Relaxed surfaces of NbMo2CuSe6 (P63/mcm)

Miller indices refer to the conventional cell with roughly a = 5.8 Å, c = 13.1 Å. A slab's termination, or an adsorbate's site, needn't be the most stable one. Unless it was free, the lattice is the bulk crystal's, which may come from another functional.

A (30-32) slab (14 Cu, 28 Mo, 14 Nb and 84 Se atoms), relaxed in r2SCAN+rVV10 with the first 54 atoms held:
140
Lattice="5.8823 0 0 0 39.9023 0 0 0 26.2724" pbc="T T F"
Se 3.954 10.067 11.04
Se 4.869 30.019 11.04
Se 4.967 3.403 11.095
Se 4.869 16.689 11.149
Se 3.857 23.354 11.095
Se 3.954 36.64 11.149
Cu 2.941 4.916 11.494
Cu 0 24.867 11.494
Se 1.928 13.094 11.84
Se 1.013 33.045 11.84
Se 0.915 6.429 11.894
Se 1.013 19.716 11.948
Se 2.026 26.381 11.894
Se 1.928 39.667 11.948
Mo 0 1.374 12.315
Nb 2.941 8.025 12.315
Mo 0 14.675 12.315
Mo 2.941 21.325 12.315
Nb 0 27.976 12.315
Mo 2.941 34.626 12.315
Se 0.915 9.62 12.737
Se 1.928 16.284 12.682
Se 2.026 29.571 12.737
Se 1.013 36.235 12.682
Se 1.928 2.955 12.791
Se 1.013 22.906 12.791
Cu 2.941 11.133 13.136
Cu 0 31.084 13.136
Se 4.967 12.646 13.536
Se 3.954 19.311 13.482
Se 3.857 32.597 13.536
Se 4.869 39.262 13.482
Se 3.954 5.982 13.59
Se 4.869 25.933 13.59
Mo 2.941 0.941 13.957
Mo 0 7.591 13.957
Nb 2.941 14.241 13.957
Mo 0 20.892 13.957
Mo 2.941 27.542 13.957
Nb 0 34.192 13.957
Se 4.869 2.55 14.324
Se 3.954 22.501 14.324
Se 3.954 9.172 14.433
Se 4.967 15.836 14.378
Se 4.869 29.123 14.433
Se 3.857 35.788 14.378
Cu 2.941 17.35 14.778
Cu 0 37.301 14.778
Se 1.013 5.577 15.123
Se 1.928 25.528 15.123
Se 1.928 12.198 15.232
Se 0.915 18.863 15.178
Se 1.013 32.15 15.232
Se 2.026 38.814 15.178
Se 5.403 2.875 6.628
Se 3.411 22.791 6.631
Se 3.266 9.994 6.719
Se 4.898 29.097 7.214
Se 4.83 16.663 7.392
Se 4 36.718 7.367
Nb 5.375 9.35 7.933
Mo 3.485 2.514 7.955
Mo 5.328 22.438 7.96
Cu 2.585 11.72 8.182
Cu 2.577 38.298 8.23
Cu 0.331 18.286 8.274
Se 0.766 34.196 8.331
Se 1.974 0.618 8.466
Se 0.959 7.384 8.464
Se 2.151 14.005 8.491
Se 0.941 20.527 8.475
Se 1.936 27.184 8.661
Mo 5.567 2.176 9.071
Mo 3.139 8.925 9.085
Nb 0.209 15.631 9.14
Mo 3.247 22.112 9.077
Mo 0.131 28.717 9.119
Nb 2.738 35.67 9.101
Se 2.035 30.31 9.223
Se 1.968 3.894 9.322
Se 0.963 23.832 9.319
Se 2.045 17.212 9.547
Se 0.902 10.625 9.554
Cu 1.6 32.504 9.614
Se 0.952 37.276 9.631
Se 3.957 6.824 10.108
Se 4.929 13.55 10.215
Se 4.819 26.79 10.192
Se 3.915 33.537 10.17
Se 4.905 0.124 10.253
Se 3.907 20.063 10.261
Nb 2.957 1.771 10.744
Mo 5.847 8.445 10.69
Mo 2.974 15.074 10.705
Nb 5.857 21.713 10.747
Mo 2.915 28.397 10.696
Mo 0.001 35.057 10.677
Nb 0.025 0.553 15.526
Nb 2.925 20.495 15.528
Mo 2.909 7.192 15.567
Mo 0.035 13.821 15.582
Mo 5.881 27.111 15.595
Mo 2.967 33.771 15.576
Se 1.976 2.202 16.011
Se 0.977 22.142 16.02
Se 0.953 8.716 16.057
Se 1.967 28.632 16.102
Se 1.064 35.378 16.08
Se 1.925 15.442 16.164
Se 4.93 24.892 16.641
Se 3.838 5.054 16.726
Se 4.98 11.641 16.719
Cu 4.282 29.665 16.659
Se 3.914 18.371 16.95
Se 3.847 31.858 17.049
Se 4.919 38.336 16.953
Nb 5.673 6.634 17.133
Mo 2.635 0.153 17.196
Mo 2.743 13.341 17.187
Mo 0.315 20.09 17.202
Nb 3.144 26.498 17.172
Mo 5.751 33.451 17.154
Se 3.946 34.984 17.611
Se 4.941 1.739 17.797
Se 3.731 8.261 17.782
Se 4.924 14.881 17.808
Se 3.909 21.648 17.807
Se 5.117 27.972 17.942
Cu 5.552 3.98 17.999
Cu 3.306 23.87 18.043
Cu 3.297 10.546 18.09
Nb 0.508 12.916 18.339
Mo 2.397 19.752 18.318
Mo 0.554 39.73 18.312
Se 1.052 5.603 18.88
Se 1.882 25.45 18.906
Se 0.984 33.071 19.058
Se 2.617 12.272 19.553
Se 0.479 19.391 19.644
Se 2.471 39.377 19.642

A (10-10) slab (6 Cu, 12 Mo, 6 Nb and 36 Se atoms), relaxed in r2SCAN+rVV10 with the first 26 atoms held:
60
Lattice="5.8823 0 0 0 12.8599 0 0 0 30.1188" pbc="T T F"
Se 1.928 1.565 12.54
Mo 0 3.215 12.484
Se 1.928 4.865 12.54
Se 3.954 7.995 12.54
Mo 0 9.645 12.484
Se 3.954 11.295 12.54
Se 4.869 1.565 14.126
Se 4.869 4.865 14.126
Se 1.013 7.995 14.126
Se 1.013 11.295 14.126
Mo 2.941 3.215 14.182
Mo 2.941 9.645 14.182
Cu 0 0 15.88
Se 2.026 1.565 15.88
Nb 0 3.215 15.88
Se 2.026 4.865 15.88
Cu 0 6.43 15.88
Se 3.857 7.995 15.88
Nb 0 9.645 15.88
Se 3.857 11.295 15.88
Se 4.869 1.565 17.635
Mo 2.941 3.215 17.578
Se 4.869 4.865 17.635
Se 1.013 7.995 17.635
Mo 2.941 9.645 17.578
Se 1.013 11.295 17.635
Se 0.489 9.648 6.641
Se 4.082 3.212 7.885
Mo 2.41 9.644 8.02
Se 1.751 1.556 8.88
Se 1.752 4.872 8.879
Se 3.904 7.925 8.965
Se 3.904 11.364 8.964
Mo 0.3 9.645 9.171
Mo 5.875 3.215 9.315
Cu 2.786 0.166 10.518
Cu 2.784 6.262 10.517
Nb 2.927 3.214 10.72
Se 0.909 7.922 10.803
Se 0.908 11.367 10.802
Se 4.91 1.508 10.862
Se 4.91 4.921 10.862
Nb 2.91 9.645 10.874
Se 1.883 1.444 19.147
Mo 5.859 3.199 19.24
Se 4.016 7.932 19.166
Se 1.912 4.86 19.3
Mo 0.053 9.629 19.264
Se 3.951 11.204 19.369
Se 4.901 1.412 20.875
Nb 2.606 3.032 20.905
Se 1.062 7.773 20.856
Nb 2.866 9.416 20.941
Se 4.772 4.798 21.17
Se 0.98 11.109 21.253
Cu 4.703 7.244 21.473
Cu 1.303 0.561 21.595
Mo 0.336 3.02 22.113
Se 3.928 8.851 22.989
Se 2.213 2.196 23.37

A (21-31) slab (12 Cu, 24 Mo, 12 Nb and 72 Se atoms), relaxed in r2SCAN+rVV10 with the first 45 atoms held:
120
Lattice="14.1414 0 0 -6.117 14.3105 0 0 0 26.013" pbc="T T F"
Nb 1.7 1.936 10.891
Se 2.798 11.62 11.006
Mo 6.324 7.539 11.208
Se -2.668 7.778 11.24
Se -0.891 12.125 11.198
Cu 4.624 3.185 11.367
Se 4.022 8.556 11.536
Se 5.799 12.903 11.495
Mo -3.193 13.142 11.526
Se 0.332 9.061 11.728
Nb 7.548 4.435 11.843
Se -1.404 4.572 11.895
Se 7.022 9.839 12.024
Mo -1.97 10.038 12.161
Se 5.205 5.515 12.255
Cu 10.471 5.685 12.319
Se 1.596 5.854 12.384
Mo 8.771 1.331 12.478
Se -0.221 1.531 12.614
Se 8.205 6.798 12.743
Nb -0.747 6.935 12.795
Se 6.469 2.309 12.91
Se 2.779 2.813 13.103
Mo 3.877 12.538 13.113
Se -5.115 12.777 13.144
Cu 2.177 8.184 13.271
Se 9.469 3.591 13.399
Mo 0.477 3.831 13.43
Se 1.575 13.555 13.44
Se -2.114 14.06 13.632
Nb 5.101 9.434 13.747
Se -3.851 9.571 13.799
Se 10.692 0.527 13.929
Mo 1.7 0.727 14.065
Se 2.758 10.514 14.159
Cu 8.024 10.684 14.223
Se -0.851 10.853 14.288
Mo 6.324 6.33 14.382
Se -2.668 6.53 14.518
Se 5.758 11.797 14.647
Nb -3.193 11.933 14.7
Se 4.022 7.307 14.815
Mo 7.548 3.226 15.017
Se -1.445 3.466 15.048
Se 0.332 7.812 15.007
Se 2.663 1.439 6.202
Se 4.26 9.296 6.886
Se -3.494 12.346 7.245
Se 9.289 2.317 7.312
Se 7.536 10.771 7.289
Se -1.312 13.272 7.584
Se 2.813 12.494 7.869
Se -2.67 8.932 7.997
Mo 1.859 2.591 8.08
Se 5.774 13.769 8.128
Se 0.213 10.074 8.308
Mo 5.088 11.301 8.264
Nb 6.212 8.981 8.441
Mo 2.731 0.392 8.541
Cu 9.325 9.862 8.593
Se -1.348 5.879 8.731
Se 5.307 6.589 9.019
Se 1.5 7.172 9.071
Cu 3.422 8.779 9.056
Nb -1.997 11.185 9.056
Se -0.295 2.725 9.23
Mo 8.682 2.727 9.429
Se 6.247 3.339 9.373
Mo 7.559 5.385 9.383
Cu 0.968 12.041 9.374
Se 8.309 7.841 9.565
Mo -0.759 8.131 9.633
Se 2.841 4.1 9.74
Nb 3.905 13.682 9.939
Se 9.843 4.872 10.021
Se -5.167 13.856 9.969
Cu 12.803 0.561 10.064
Mo 0.466 5.071 10.243
Se 7.699 0.493 10.272
Se 4.111 0.875 10.491
Mo 5.066 10.679 10.608
Se -3.93 10.844 10.716
Se 10.652 1.773 10.778
Se 5.207 4.193 15.348
Se 6.996 8.61 15.322
Mo -2.001 8.83 15.325
Cu -0.175 13 15.253
Se 13.758 0.093 15.528
Nb 8.764 0.128 15.635
Se 1.456 4.521 15.713
Se 8.3 5.51 15.78
Mo -0.717 5.813 15.912
Se 6.35 1.234 16.156
Mo 3.865 11.392 16.209
Cu 3.392 5.581 16.32
Se 2.65 1.391 16.38
Nb 0.298 2.315 16.529
Se 9.505 2.507 16.591
Mo -4.453 13.338 16.619
Se 9.885 8.458 16.744
Se 1.589 12.39 16.811
Mo 5.142 8.037 16.924
Se -2.062 12.78 17.01
Mo -3.528 10.784 17.134
Se 4.453 13.612 17.335
Cu 12.485 0.551 17.514
Nb 6.446 4.963 17.457
Nb -2.301 6.993 17.727
Se -1.357 9.513 17.734
Se 3.155 9.454 17.746
Mo 7.439 2.578 17.868
Cu 9.053 6.483 17.92
Se 8.429 11.634 17.889
Se 5.36 10.34 18.012
Se 0.028 6.316 18.184
Se 4.166 6.139 18.35
Se 7.022 7.356 18.535
Se -0.652 2.263 18.707
Se 10.689 5.415 19.131
Se 6.627 3.773 19.727
